Relaxed structures: R32 Ni3S2(10-11) on Fd-3m LaMg2(100)

5 cells of Ni3S2(10-11) on 2 of LaMg2(100), with [11-2-3] along [001]; the film is strained by −2.1% and −3.1% in the plane and +2.8% along its normal. The learned potential PET-MAD placed the film on the substrate, for up to three pairs of terminations. DFT then relaxed up to 6 Å on each side of the interface, with the rest of the substrate held and the rest of the film rigid, and the same atoms of each slab alone.

The strained slab of R32 Ni3S2(10-11) alone (45 Ni and 30 S atoms), relaxed in r2SCAN+rVV10:
75
Lattice="6.1934 6.1934 0 -6.1934 6.1934 0 0 0 24" pbc="T T F"
S -0.123 0.835 6.784
S -1.362 4.551 6.784
S 2.354 5.79 6.784
S -2.601 8.267 6.784
S 1.115 9.506 6.784
Ni -2.943 3.124 6.939
Ni 0.773 4.363 6.939
Ni 4.489 5.601 6.939
Ni -4.182 6.84 6.939
Ni -0.466 8.079 6.939
Ni -0.686 2.695 7.849
Ni 3.03 3.934 7.849
Ni -1.925 6.411 7.849
Ni 1.791 7.65 7.849
Ni 0.552 11.366 7.849
S 1.147 3.332 8.918
S -3.808 5.81 8.918
S -0.092 7.048 8.918
S 3.624 8.287 8.918
S -1.331 10.764 8.918
Ni -2.229 4.284 8.963
Ni 1.487 5.523 8.963
Ni 5.203 6.761 8.963
Ni -3.468 8 8.963
Ni 0.248 9.239 8.963
Ni -2.884 2.991 10.947
Ni 0.833 4.23 10.947
Ni 4.548 5.468 10.947
Ni -4.122 6.707 10.947
Ni -0.406 7.946 10.947
S -0.097 0.828 10.978
S -1.336 4.544 10.978
S 2.38 5.783 10.978
S -2.574 8.26 10.978
S 1.142 9.499 10.978
Ni -0.693 2.659 12.005
Ni 3.023 3.898 12.005
Ni -1.932 6.375 12.005
Ni 1.784 7.614 12.005
Ni 0.545 11.33 12.005
S 1.127 3.275 13.034
S -3.827 5.753 13.034
S -0.111 6.991 13.034
S 3.605 8.23 13.034
S -1.35 10.707 13.034
Ni -2.271 4.213 13.057
Ni 1.445 5.451 13.057
Ni 5.161 6.69 13.057
Ni -3.51 7.929 13.057
Ni 0.206 9.168 13.057
Ni 0.799 4.13 15.043
Ni 4.515 5.368 15.043
Ni -4.155 6.607 15.043
Ni -0.439 7.846 15.043
Ni 3.277 9.084 15.043
S -0.136 0.768 15.085
S -1.375 4.484 15.085
S 2.341 5.723 15.085
S -2.614 8.2 15.085
S 1.102 9.439 15.085
Ni -0.726 2.627 16.153
Ni 2.99 3.865 16.153
Ni -1.965 6.343 16.153
Ni 1.751 7.582 16.153
Ni 0.513 11.297 16.153
Ni -2.418 4.178 17.06
Ni 1.298 5.417 17.06
Ni 5.014 6.655 17.06
Ni -3.657 7.894 17.06
Ni 0.059 9.133 17.06
S 1.101 3.286 17.203
S -3.854 5.763 17.203
S -0.138 7.002 17.203
S 3.578 8.241 17.203
S -1.377 10.718 17.203

The interface (12 La, 24 Mg, 45 Ni and 30 S atoms), relaxed in r2SCAN+rVV10:
111
Lattice="6.1934 6.1934 0 -6.1934 6.1934 0 0 0 38.4" pbc="T T F"
Mg -1.229 6.186 7.176
Mg 4.965 6.186 7.176
La 0.02 3.088 8.189
La 0.02 9.282 8.189
Mg -3.083 4.647 9.098
Mg 3.111 4.647 9.098
Mg -3.083 7.735 9.098
Mg 3.111 7.735 9.098
La -0.031 6.196 10.16
La 6.163 6.196 10.16
Mg -1.548 3.097 11.3
Mg 1.558 3.096 11.293
Mg -1.548 9.291 11.3
Mg 1.559 9.29 11.293
La -3.102 6.192 12.414
La 3.091 6.192 12.414
Mg 0 1.548 13.448
Mg 0 4.645 13.448
Mg 0 7.742 13.448
Mg 0 10.838 13.448
La 2.993 9.185 14.474
La 3.049 3.075 14.658
Mg 1.54 6.222 15.647
Mg -1.524 6.257 15.664
Mg -4.61 6.062 15.756
Mg 4.684 6.287 15.772
La 0.335 3.104 16.283
La -0.052 9.287 16.856
Mg -2.67 4.22 17.366
Mg 3.071 4.627 17.799
Mg 2.739 7.645 17.988
Mg -3.283 7.712 18.001
Mg -0.754 1.707 19.066
La -0.134 5.747 19.084
S 0.798 8.49 19.617
La -4.389 4.966 19.947
Ni 3.602 6.045 19.858
Mg -1.613 9.836 20.237
S -2.861 7.494 20.535
Ni 2.85 8.395 20.63
S -1.815 3.833 20.677
Ni 1.105 1.279 20.826
Ni 0.332 3.557 20.798
S 2.046 4.909 20.813
S 5.521 6.087 20.966
Ni -0.655 7.508 20.969
Ni -2.299 5.71 21.816
Ni -1.15 1.897 21.87
Ni 2.59 3.041 21.857
Ni 1.479 6.781 21.886
Ni 0.09 10.563 22.175
Ni -2.702 3.471 22.894
S -0.454 6.297 22.939
S 0.657 2.488 22.993
Ni 1.028 4.644 23.007
S -4.208 5.003 22.984
Ni -3.99 7.15 23.028
S 3.157 7.515 22.977
S -1.796 9.862 23.003
Ni 4.657 5.942 23.071
Ni -0.148 8.435 23.142
Ni 0.396 3.386 25.036
S -1.765 3.707 25.021
Ni 4.104 4.607 25.037
S 1.943 4.927 25.039
Ni -4.555 5.85 25.042
S -2.995 7.403 25.033
Ni 2.891 8.367 25.01
S 5.652 6.163 25.063
Ni -0.823 7.069 25.058
S 0.732 8.65 25.09
Ni -1.119 1.809 26.089
Ni 2.597 3.047 26.089
Ni -2.358 5.525 26.089
Ni 1.358 6.763 26.089
Ni 0.12 10.479 26.089
S 0.702 2.425 27.118
Ni -2.697 3.362 27.141
Ni 1.019 4.601 27.141
S -4.253 4.902 27.118
Ni 4.735 5.84 27.141
S -0.537 6.141 27.118
Ni -3.936 7.078 27.141
S 3.179 7.38 27.118
Ni -0.22 8.317 27.141
S -1.776 9.857 27.118
Ni 0.374 3.279 29.127
Ni 4.09 4.518 29.127
Ni -4.581 5.757 29.127
Ni -0.865 6.995 29.127
Ni 2.851 8.234 29.127
S -1.801 3.634 29.169
S 1.915 4.872 29.169
S 5.631 6.111 29.169
S -3.04 7.35 29.169
S 0.677 8.588 29.169
Ni -1.152 1.776 30.237
Ni 2.564 3.015 30.237
Ni -2.391 5.492 30.237
Ni 1.325 6.731 30.237
Ni 0.087 10.447 30.237
Ni -2.844 3.328 31.144
Ni 0.872 4.566 31.144
Ni 4.588 5.805 31.144
Ni -4.082 7.043 31.144
Ni -0.366 8.282 31.144
S 0.675 2.436 31.287
S -4.28 4.913 31.287
S -0.564 6.152 31.287
S 3.152 7.391 31.287
S -1.802 9.868 31.287

The interface (12 La, 24 Mg, 45 Ni and 30 S atoms), relaxed in r2SCAN+rVV10:
111
Lattice="6.1934 6.1934 0 -6.1934 6.1934 0 0 0 38.4" pbc="T T F"
La -3.092 3.091 7.39
La -3.092 9.284 7.39
Mg -4.665 6.189 8.159
Mg -1.536 6.191 8.155
Mg 1.529 6.189 8.159
Mg 4.658 6.191 8.155
La 0 3.091 9.206
La 0 9.284 9.206
Mg -3.095 4.644 10.352
Mg 3.099 4.644 10.352
Mg -3.092 7.74 10.355
Mg 3.101 7.74 10.355
La -0.003 0.003 11.434
La -0.003 6.196 11.434
Mg -1.548 3.097 12.503
Mg 1.548 3.097 12.503
Mg -1.548 9.29 12.503
Mg 1.548 9.29 12.503
La -3.097 6.193 13.598
La 3.097 6.193 13.598
Mg -0.05 1.64 14.735
Mg -0.091 7.835 14.674
Mg -0.046 10.897 14.745
Mg -0.048 4.704 14.776
La -3.15 3.283 15.685
La 3.065 3.254 15.763
Mg 1.427 6.453 16.697
Mg -4.493 6.303 16.753
Mg 4.454 6.312 16.89
Mg -1.595 6.34 17.024
La -0.186 3.084 18.244
S 0.151 0.347 18.622
Mg 2.606 4.93 18.765
Mg 2.77 8.063 18.799
Mg -3.408 8.012 19.223
La -0.163 10.049 19.529
Mg -2.821 5.047 19.848
Ni 4.561 6.545 19.767
Ni -5.138 6.448 20.511
S -1.344 7.657 20.652
Ni -1.761 2.572 20.873
Ni 1.948 3.691 20.866
S -0.223 4.1 20.869
Ni 0.79 7.47 20.918
S 3.62 5.098 20.998
S 2.272 9.036 21.007
Ni 0.479 2.168 21.903
Ni -0.831 5.92 21.909
Ni -3.248 7.052 21.886
Ni 3.012 7.058 21.882
Ni -1.997 9.372 21.921
Ni -4.427 4.687 21.984
Ni -5.993 6.208 22.946
S -0.173 10.22 22.942
S -1.365 1.535 22.958
S 2.277 2.7 22.982
Ni -1.088 3.753 23.012
Ni 2.645 4.881 23.005
S 1.092 6.471 22.969
Ni 1.39 8.659 23.047
S -2.639 5.301 23.066
Ni -1.697 2.416 24.999
Ni 2.026 3.622 25.012
S -0.145 3.963 25.045
S 3.565 5.193 25.033
Ni -2.937 6.16 25.033
S -5.114 6.441 25.028
Ni 0.772 7.355 25.01
S 2.329 8.911 25.049
Ni -0.455 11.083 24.994
S -1.395 7.671 25.097
Ni 0.496 2.079 26.073
Ni -4.459 4.557 26.073
Ni -0.743 5.795 26.073
Ni 2.974 7.034 26.073
Ni -1.981 9.511 26.073
S -1.399 1.457 27.102
S 2.317 2.696 27.102
Ni -1.082 3.633 27.125
Ni 2.634 4.872 27.125
S -2.638 5.173 27.102
Ni -6.037 6.111 27.125
S 1.078 6.412 27.102
Ni -2.321 7.349 27.125
Ni 1.396 8.588 27.125
S -0.16 10.128 27.102
Ni -1.727 2.311 29.111
Ni 1.989 3.55 29.111
Ni -2.966 6.027 29.111
Ni 0.75 7.266 29.111
Ni -0.489 10.982 29.111
S -0.186 3.904 29.153
S 3.53 5.143 29.153
S -5.14 6.382 29.153
S -1.424 7.62 29.153
S 2.292 8.859 29.153
Ni 0.463 2.047 30.221
Ni -4.491 4.524 30.221
Ni -0.775 5.763 30.221
Ni 2.941 7.002 30.221
Ni -2.014 9.479 30.221
Ni -1.228 3.598 31.128
Ni 2.488 4.837 31.128
Ni -2.467 7.314 31.128
Ni 1.249 8.553 31.128
Ni 0.01 12.269 31.128
S -1.426 1.468 31.271
S 2.29 2.707 31.271
S -2.664 5.184 31.271
S 1.052 6.423 31.271
S -0.187 10.139 31.271
